Relaxed structures: In0.5Ga0.5P/In0.125Al0.5Ga0.375As0.625P0.375 on GaAs(001)

Each layer is strained to the substrate's lattice, and an alloy is one quasirandom cell.

Bulk In0.125Al0.5Ga0.375As0.625P0.375, strained in its (001) plane (8 Al, 10 As, 6 Ga, 2 In and 6 P atoms), relaxed in r2SCAN+rVV10:
32
Lattice="7.9917 0 0 0 7.9917 0 0 0 11.2263" pbc="T T T"
Al 0.005 0.044 0.735
Ga 3.988 0.04 0.726
Al 0.051 3.947 0.69
In 3.95 3.954 0.693
P 1.997 0.012 2.08
P 5.992 0.017 2.074
P 1.89 3.983 2.145
As 6.104 3.987 2.142
Al 1.969 1.994 3.436
Ga 1.965 5.997 3.42
Al 6.023 1.948 3.477
Al 6.022 6.05 3.453
As 3.984 2.077 4.801
As 3.985 5.922 4.802
As 0.015 1.969 4.91
As 0.01 6.022 4.912
In 3.949 0.007 6.35
Al 0 3.989 6.303
Ga 3.992 3.993 6.304
Al 0.053 0.007 6.352
As 1.995 3.982 7.743
As 5.994 3.976 7.743
P 1.894 0.016 7.804
As 6.101 0.019 7.797
Ga 1.964 6.042 9.105
Ga 6.028 5.994 9.142
Ga 1.97 1.948 9.174
Al 6.016 1.992 9.221
P 3.981 1.889 10.469
As 3.985 6.095 10.469
P 0.014 1.993 10.57
As 0.015 5.994 10.58

A superlattice of the two layers (13 Al, 15 As, 20 Ga, 15 In and 33 P atoms), relaxed in r2SCAN:
96
Lattice="7.9917 0 0 0 7.9917 0 0 0 33.8382" pbc="T T T"
Ga 4.004 4.016 0.592
Ga 7.969 4.025 0.597
Ga 4 7.965 0.645
In 7.981 7.973 0.731
P 1.995 4.006 1.875
P 5.981 4.086 1.953
P 2.129 0 2.052
P 5.858 7.895 2.108
Ga 5.944 5.945 3.445
In 5.949 2.041 3.477
In 2.046 2.059 3.489
In 2.035 5.943 3.496
P 7.866 5.986 4.818
P -0.001 1.994 4.945
P 4.114 5.878 4.95
P 4.002 2.114 5.079
Ga 4.041 4.036 6.426
In 7.953 4.03 6.415
In 7.946 7.946 6.418
In 4.035 7.955 6.422
P 2.109 4.105 7.776
P 5.887 4 7.896
P 1.996 7.88 7.903
P 5.99 0.006 8.022
Ga 2.044 5.947 9.242
In 2.041 2.038 9.253
Ga 5.952 2.046 9.272
Ga 5.961 5.956 9.255
P 0.005 5.866 10.494
P 7.885 2.133 10.606
P 4.005 5.981 10.628
P 4.106 2.005 10.742
In 7.956 7.959 11.906
Ga 4.032 4.031 12.018
Ga 7.955 4.041 11.993
Ga 4.047 7.951 11.993
P 2.078 0.001 13.267
P 1.992 4.001 13.264
P 5.999 4.112 13.394
P 5.934 7.88 13.416
In 2.003 1.986 14.796
In 6.003 1.995 14.818
In 1.998 6.011 14.798
Ga 5.994 6.003 14.845
P 4.081 6.08 16.235
P 3.994 1.905 16.324
P 7.91 6.011 16.273
P 0.016 1.983 16.364
Al 0.023 4.018 17.592
In 3.985 4.02 17.684
Ga 4.009 7.967 17.672
Al 7.98 7.971 17.66
P 1.992 7.963 18.998
P 6.002 7.983 19.031
P 1.871 4.016 19.054
As 6.134 4 19.115
Al 1.96 1.993 20.321
Al 6.029 1.938 20.408
Ga 1.955 5.994 20.376
Al 6.029 6.049 20.427
As 3.973 2.075 21.709
As 0.027 1.966 21.83
As 3.98 5.921 21.751
As 0.012 6.021 21.875
Al 0.002 3.978 23.238
Ga 3.989 3.984 23.232
Al 0.056 0.015 23.288
In 3.947 0.017 23.283
P 1.89 0.02 24.738
As 6.104 0.023 24.73
As 1.993 3.977 24.675
As 5.994 3.969 24.673
Ga 1.956 6.043 26.031
Ga 1.964 1.948 26.106
Ga 6.033 5.992 26.074
Al 6.021 1.993 26.155
P 3.978 1.883 27.383
As 3.98 6.103 27.387
P 0.015 2.002 27.512
As 0.018 5.986 27.527
In 3.937 3.952 28.812
Ga 3.983 0.047 28.875
Al 0.007 0.05 28.893
Al 0.055 3.943 28.887
P 1.998 0.024 30.24
P 5.987 0.025 30.216
P 1.925 3.97 30.322
As 6.061 3.98 30.287
Al 5.986 1.948 31.628
Al 1.998 1.984 31.635
Ga 1.996 6.006 31.567
Al 5.986 6.052 31.575
As 7.977 2.045 33.017
As 3.992 6.011 32.997
As 7.985 5.958 32.958
As 4.005 1.976 33.058
